Relaxed structures: F-43m GaP(110) on Fd-3m MgSc2S4(110)

4 cells of GaP(110) on 1 of MgSc2S4(110), with [1-10] along [1-10]; the film is strained by −2.2% and −2.2% in the plane and +1.4% along its normal. The learned potential PET-MAD placed the film on the substrate, for up to three pairs of terminations. DFT then relaxed up to 6 Å on each side of the interface, with the rest of the substrate held and the rest of the film rigid, and the same atoms of each slab alone.

The strained slab of F-43m GaP(110) alone (40 Ga and 40 P atoms), relaxed in r2SCAN+rVV10:
80
Lattice="7.5195 0 0 0 10.6342 0 0 0 32" pbc="T T F"
P 1.899 3.834 6.997
P 5.659 3.833 6.997
P 1.899 9.151 6.997
P 5.658 9.15 6.997
Ga 0.019 2.686 7.629
Ga 3.778 2.686 7.629
Ga 0.019 8.003 7.629
Ga 3.778 8.003 7.629
Ga 1.9 4.946 9.094
Ga 5.66 4.946 9.094
Ga 1.9 10.263 9.094
Ga 5.66 10.263 9.094
P 0.02 0.997 9.202
P 3.78 0.996 9.202
P 0.02 6.314 9.201
P 3.78 6.313 9.202
P 1.9 3.679 11.105
P 5.66 3.679 11.105
P 1.9 8.996 11.105
P 5.66 8.996 11.105
Ga 0.02 2.313 11.153
Ga 3.78 2.313 11.153
Ga 0.02 7.63 11.153
Ga 3.78 7.63 11.153
P 0.02 0.996 13.078
P 3.78 0.996 13.078
Ga 1.899 4.956 13.078
Ga 5.659 4.956 13.078
P 0.02 6.313 13.078
P 3.78 6.313 13.078
Ga 1.899 10.273 13.078
Ga 5.659 10.273 13.078
Ga 0.019 2.298 15.025
Ga 3.779 2.298 15.025
P 1.9 3.654 15.026
P 5.66 3.654 15.026
Ga 0.019 7.615 15.025
Ga 3.779 7.615 15.025
P 1.9 8.971 15.026
P 5.66 8.971 15.026
P 0.02 0.996 16.974
P 3.78 0.996 16.974
Ga 1.899 4.956 16.973
Ga 5.659 4.956 16.973
P 0.02 6.313 16.974
P 3.78 6.313 16.974
Ga 1.899 10.273 16.973
Ga 5.659 10.273 16.973
Ga 0.019 2.298 18.921
Ga 3.779 2.298 18.921
P 1.9 3.654 18.922
P 5.66 3.654 18.922
Ga 0.019 7.615 18.921
Ga 3.779 7.615 18.921
P 1.9 8.971 18.922
P 5.66 8.971 18.922
Ga 1.902 4.976 20.838
Ga 5.662 4.976 20.838
Ga 1.902 10.293 20.838
Ga 5.662 10.293 20.838
P 0.022 1.021 20.886
P 3.782 1.021 20.886
P 0.022 6.338 20.886
P 3.782 6.338 20.886
P 1.905 3.661 22.784
P 5.664 3.661 22.784
P 1.905 8.978 22.784
P 5.664 8.978 22.784
Ga 0.026 2.299 22.891
Ga 3.785 2.299 22.891
Ga 0.026 7.616 22.891
Ga 3.785 7.616 22.891
Ga 1.9 0.025 24.367
Ga 5.66 0.025 24.367
Ga 1.9 5.342 24.367
Ga 5.66 5.342 24.367
P 0.021 1.175 24.986
P 3.781 1.175 24.986
P 0.021 6.492 24.986
P 3.781 6.492 24.986
